Relaxed structures: Imm2 Cu2SnTe3(010) on Pm-3m HoHg(110)

2 cells of Cu2SnTe3(010) on 3 of HoHg(110), with [001] along [1-11]; the film is strained by +5.0% and +3.1% in the plane and −2.9% along its normal. The learned potential PET-MAD placed the film on the substrate, for up to three pairs of terminations. DFT then relaxed up to 6 Å on each side of the interface, with the rest of the substrate held and the rest of the film rigid, and the same atoms of each slab alone.

The interface (8 Cu, 15 Hg, 15 Ho, 4 Sn and 12 Te atoms), relaxed in r2SCAN+rVV10:
54
Lattice="3.66 5.176 0 -7.32 5.176 0 0 0 38.4" pbc="T T F"
Hg -1.835 2.58 7.384
Ho -3.662 5.166 7.4
Ho -0.002 5.166 7.4
Hg -5.495 7.756 7.384
Hg -1.835 7.756 7.384
Ho -3.662 10.342 7.4
Ho 0.003 2.581 10.037
Hg -5.492 5.172 10.01
Hg -1.832 5.172 10.01
Hg 1.828 5.172 10.01
Ho -3.657 7.757 10.037
Ho 0.003 7.757 10.037
Ho 0 0 12.669
Hg -1.83 2.588 12.669
Hg 1.83 2.588 12.669
Ho -3.66 5.176 12.669
Ho 0 5.176 12.669
Hg -1.83 7.764 12.669
Ho -0.026 2.531 15.195
Ho -3.661 2.645 15.21
Hg 1.829 5.084 15.191
Ho -3.665 7.725 15.192
Hg -5.58 5.109 15.411
Hg -1.804 5.202 15.435
Hg -1.734 2.615 17.643
Hg 1.79 2.74 17.555
Hg -1.86 7.804 17.679
Ho 0.138 5.317 17.862
Ho -3.659 5.155 17.968
Ho -3.661 10.282 18.206
Cu 1.639 3.816 19.961
Cu -2.678 6.95 20.039
Te -1.592 4.51 20.084
Te -5.417 6.284 20.285
Sn -2.598 2.251 22.077
Te 1.809 4.52 22.44
Te -1.932 7.269 22.48
Sn -6.335 4.791 22.6
Te -1.781 3.527 24.548
Cu 0.809 3.381 24.594
Cu -2.787 5.93 24.587
Te -5.363 6.229 24.753
Te 1.931 4.894 26.386
Te -1.729 7.482 26.386
Cu -2.771 2.127 26.525
Cu -6.431 4.715 26.525
Sn 0.991 3.551 28.649
Sn -2.669 6.139 28.649
Te -1.891 3.359 28.662
Te -5.551 5.947 28.662
Cu 0.617 6.896 30.219
Cu -3.043 9.484 30.219
Te 1.886 4.811 30.919
Te -1.774 7.399 30.919

The strained slab of Imm2 Cu2SnTe3(010) alone (8 Cu, 4 Sn and 12 Te atoms), relaxed in r2SCAN+rVV10:
24
Lattice="3.66 5.176 0 -7.32 5.176 0 0 0 24" pbc="T T F"
Te -1.753 3.551 6.619
Te -5.413 6.139 6.619
Cu 0.627 3.036 7.3
Cu -3.033 5.624 7.3
Te 1.778 4.668 8.848
Te -1.882 7.256 8.848
Sn -2.648 2.291 8.901
Sn -6.308 4.878 8.901
Cu 0.911 3.449 10.997
Cu -2.749 6.037 10.997
Te -1.702 3.635 11.159
Te -5.362 6.223 11.159
Te 1.948 4.919 12.869
Te -1.712 7.508 12.869
Cu -2.754 2.152 13.008
Cu -6.414 4.74 13.008
Te -1.874 3.385 15.145
Sn 1.008 3.577 15.132
Te -5.534 5.973 15.145
Sn -2.652 6.165 15.132
Cu 0.634 6.921 16.702
Cu -3.026 9.509 16.702
Te 1.903 4.836 17.402
Te -1.757 7.425 17.402
